Relaxed structures: Fm-3m Xe(110) on P63/m Ba4Ta2O9(0001)

5 cells of Xe(110) on 4 of Ba4Ta2O9(0001), with [001] along [11-20]; the film is strained by −0.8% and −2.8% in the plane and +1.5% along its normal. The learned potential PET-MAD placed the film on the substrate, for up to three pairs of terminations. DFT then relaxed up to 6 Å on each side of the interface, with the rest of the substrate held and the rest of the film rigid, and the same atoms of each slab alone.

The interface (Ba48O108Ta24Xe45), relaxed in r2SCAN+rVV10:
225
Lattice="6.0695 0 0 0 21.0252 0 0 0 57.6" pbc="T T F"
Ba 0.036 10.47 6.96
Ba 0.036 20.983 6.96
O 2.014 10.033 8.276
O 2.014 20.545 8.276
O 5.711 1.758 8.444
O 4.799 9.132 8.438
O 5.711 12.27 8.444
O 4.799 19.645 8.438
O 1.551 4.026 8.495
O 4.758 4.54 8.526
O 2.607 7.179 8.471
O 1.551 14.538 8.495
O 4.758 15.053 8.526
O 2.607 17.692 8.471
Ba 0.042 6.808 8.791
Ba 0.042 17.32 8.791
Ba 3.032 1.915 8.918
Ba 3.032 12.427 8.918
Ta 6.051 3.471 9.301
Ta 3.088 8.76 9.279
Ta 6.051 13.984 9.301
Ta 3.088 19.273 9.279
Ba 3.043 5.264 10.618
Ba 3.043 15.777 10.618
O 1.602 8.309 10.744
O 1.602 18.821 10.744
O 1.175 2.469 10.809
O 4.607 2.931 10.821
O 0.258 5 10.78
O 4.215 7.766 10.774
O 3.35 10.291 10.778
O 1.175 12.982 10.809
O 4.607 13.444 10.821
O 0.258 15.513 10.78
O 4.215 18.278 10.774
O 3.35 20.804 10.778
Ba 6.066 0.001 10.875
Ba 6.066 10.513 10.875
Ta 0 3.504 12.271
Ta 3.035 8.761 12.271
Ta 0 14.017 12.271
Ta 3.035 19.273 12.271
Ba 3.035 1.752 12.719
Ba 0 7.008 12.719
Ba 3.035 12.265 12.719
Ba 0 17.521 12.719
O 5.654 1.862 13.115
O 1.63 3.966 13.115
O 4.855 4.685 13.115
O 2.619 7.118 13.115
O 4.665 9.222 13.115
O 1.82 9.941 13.115
O 5.654 12.374 13.115
O 1.63 14.478 13.115
O 4.855 15.198 13.115
O 2.619 17.631 13.115
O 4.665 19.734 13.115
O 1.82 20.454 13.115
Ba 0 0 14.889
Ba 3.035 5.256 14.889
Ba 0 10.513 14.889
Ba 3.035 15.769 14.889
O 4.249 0.571 16.664
O 1.405 1.291 16.664
O 3.45 3.394 16.664
O 1.214 5.827 16.664
O 4.439 6.547 16.664
O 0.415 8.651 16.664
O 4.249 11.084 16.664
O 1.405 11.803 16.664
O 3.45 13.907 16.664
O 1.214 16.34 16.664
O 4.439 17.06 16.664
O 0.415 19.163 16.664
Ba 0 3.504 17.06
Ba 3.035 8.761 17.06
Ba 0 14.017 17.06
Ba 3.035 19.273 17.06
Ta 3.035 1.752 17.508
Ta 0 7.008 17.508
Ta 3.035 12.265 17.508
Ta 0 17.521 17.508
Ba 0 0 18.994
O 2.745 0.235 18.994
O 4.494 2.26 18.994
O 1.866 2.762 18.994
Ba 3.035 5.256 18.994
O 5.779 5.491 18.994
O 1.459 7.516 18.994
O 4.9 8.018 18.994
Ba 0 10.513 18.994
O 2.745 10.747 18.994
O 4.494 12.772 18.994
O 1.866 13.275 18.994
Ba 3.035 15.769 18.994
O 5.779 16.004 18.994
O 1.459 18.029 18.994
O 4.9 18.531 18.994
Ta 3.035 1.752 20.48
Ta 0 7.008 20.48
Ta 3.035 12.265 20.48
Ta 0 17.521 20.48
Ba 0 3.504 20.927
Ba 3.035 8.761 20.927
Ba 0 14.017 20.927
Ba 3.035 19.273 20.927
O 4.249 0.571 21.324
O 1.405 1.291 21.324
O 3.45 3.394 21.324
O 1.214 5.827 21.324
O 4.439 6.547 21.324
O 0.415 8.651 21.324
O 4.249 11.084 21.324
O 1.405 11.803 21.324
O 3.45 13.907 21.324
O 1.214 16.34 21.324
O 4.439 17.06 21.324
O 0.415 19.163 21.324
Ba 0 0 23.098
Ba 3.035 5.256 23.098
Ba 0 10.513 23.098
Ba 3.035 15.769 23.098
O 5.654 1.862 24.872
O 1.63 3.966 24.872
O 4.855 4.685 24.872
O 2.619 7.118 24.872
O 4.665 9.222 24.872
O 1.82 9.941 24.872
O 5.654 12.374 24.872
O 1.63 14.478 24.872
O 4.855 15.198 24.872
O 2.619 17.631 24.872
O 4.665 19.734 24.872
O 1.82 20.454 24.872
Ba 3.035 1.752 25.269
Ba 0 7.008 25.269
Ba 3.035 12.265 25.269
Ba 0 17.521 25.269
Ta 6.068 3.503 25.722
Ta 3.035 8.764 25.71
Ta 6.066 14.016 25.724
Ta 3.036 19.276 25.705
Ba 3.027 5.265 27.11
Ba 3.028 15.773 27.107
O 1.177 2.511 27.222
O 4.628 3.043 27.237
O 0.308 5.032 27.209
O 4.202 7.731 27.188
O 1.576 8.202 27.175
O 3.304 10.258 27.206
O 1.176 13.03 27.234
O 4.625 13.556 27.23
O 0.309 15.547 27.21
O 4.197 18.242 27.181
O 1.568 18.724 27.171
O 3.301 20.776 27.196
Ba 0.003 0.004 27.341
Ba 0.002 10.513 27.346
Ta 0.035 3.501 28.705
Ta 3.021 8.739 28.702
Ta 0.027 14.018 28.711
Ta 3.011 19.265 28.687
Ba 6.065 7.149 29.037
Ba 6.055 17.659 29.03
Ba 3.061 1.59 29.154
Ba 3.045 12.105 29.167
O 5.635 1.92 29.525
O 4.601 9.265 29.514
O 1.738 9.838 29.469
O 5.615 12.435 29.516
O 2.64 17.562 29.547
O 4.597 19.788 29.489
O 1.739 20.368 29.467
O 1.722 3.9 29.568
O 2.657 7.033 29.561
O 1.696 14.422 29.605
O 4.959 15.281 29.635
O 4.991 4.761 29.663
Ba 3.075 5.209 31.062
Ba 3.071 15.778 31.055
Xe 0.089 10.991 32.43
Xe 0.165 19.424 32.468
Xe 0.104 2.743 32.74
Xe 0.063 6.97 32.885
Xe 0.053 15.074 33.126
Xe 3.112 0.553 34.864
Xe 3.105 8.982 34.916
Xe 3.122 17.373 34.914
Xe 3.111 4.781 35.04
Xe 3.117 13.084 34.971
Xe 0.085 11.047 37.13
Xe 0.084 19.468 37.078
Xe 0.053 2.651 37.156
Xe 0.077 6.876 37.218
Xe 0.096 15.256 37.266
Xe 3.115 0.551 39.348
Xe 3.115 4.756 39.348
Xe 3.115 8.961 39.348
Xe 3.115 13.166 39.348
Xe 3.115 17.372 39.348
Xe 0.08 2.654 41.544
Xe 0.08 6.859 41.544
Xe 0.08 11.064 41.544
Xe 0.08 15.269 41.544
Xe 0.08 19.474 41.544
Xe 3.115 0.551 43.741
Xe 3.115 4.756 43.741
Xe 3.115 8.961 43.741
Xe 3.115 13.166 43.741
Xe 3.115 17.372 43.741
Xe 0.067 2.634 45.994
Xe 0.067 6.839 45.994
Xe 0.067 11.044 45.994
Xe 0.067 15.249 45.994
Xe 0.067 19.454 45.994
Xe 3.097 0.544 48.221
Xe 3.097 4.75 48.221
Xe 3.097 8.955 48.221
Xe 3.097 13.16 48.221
Xe 3.097 17.365 48.221
Xe 0.065 2.682 50.522
Xe 0.065 6.887 50.522
Xe 0.065 11.092 50.522
Xe 0.065 15.297 50.522
Xe 0.065 19.502 50.522

The strained slab of Fm-3m Xe(110) alone (Xe45), relaxed in r2SCAN+rVV10:
45
Lattice="6.0695 0 0 0 21.0252 0 0 0 32" pbc="T T F"
Xe 0.076 2.657 7.046
Xe 0.075 6.866 7.042
Xe 0.078 11.071 7.042
Xe 0.068 15.276 7.033
Xe 0.065 19.479 7.039
Xe 3.107 0.559 9.336
Xe 3.113 4.767 9.328
Xe 3.115 8.972 9.331
Xe 3.11 13.174 9.327
Xe 3.102 17.378 9.327
Xe 0.078 15.276 11.545
Xe 0.082 2.667 11.553
Xe 0.085 6.869 11.555
Xe 0.085 11.071 11.556
Xe 0.078 19.483 11.551
Xe 3.122 0.555 13.793
Xe 3.122 4.76 13.793
Xe 3.122 8.965 13.793
Xe 3.122 13.17 13.793
Xe 3.122 17.375 13.793
Xe 0.087 2.658 15.99
Xe 0.087 6.863 15.99
Xe 0.087 11.068 15.99
Xe 0.087 15.273 15.99
Xe 0.087 19.478 15.99
Xe 3.122 0.555 18.187
Xe 3.122 4.76 18.187
Xe 3.122 8.965 18.187
Xe 3.122 13.17 18.187
Xe 3.122 17.375 18.187
Xe 0.075 2.637 20.44
Xe 0.075 6.842 20.44
Xe 0.075 11.047 20.44
Xe 0.075 15.252 20.44
Xe 0.075 19.457 20.44
Xe 3.104 0.548 22.666
Xe 3.104 4.753 22.666
Xe 3.104 8.958 22.666
Xe 3.104 13.164 22.666
Xe 3.104 17.369 22.666
Xe 0.072 2.686 24.967
Xe 0.072 6.891 24.967
Xe 0.072 11.096 24.967
Xe 0.072 15.301 24.967
Xe 0.072 19.506 24.967
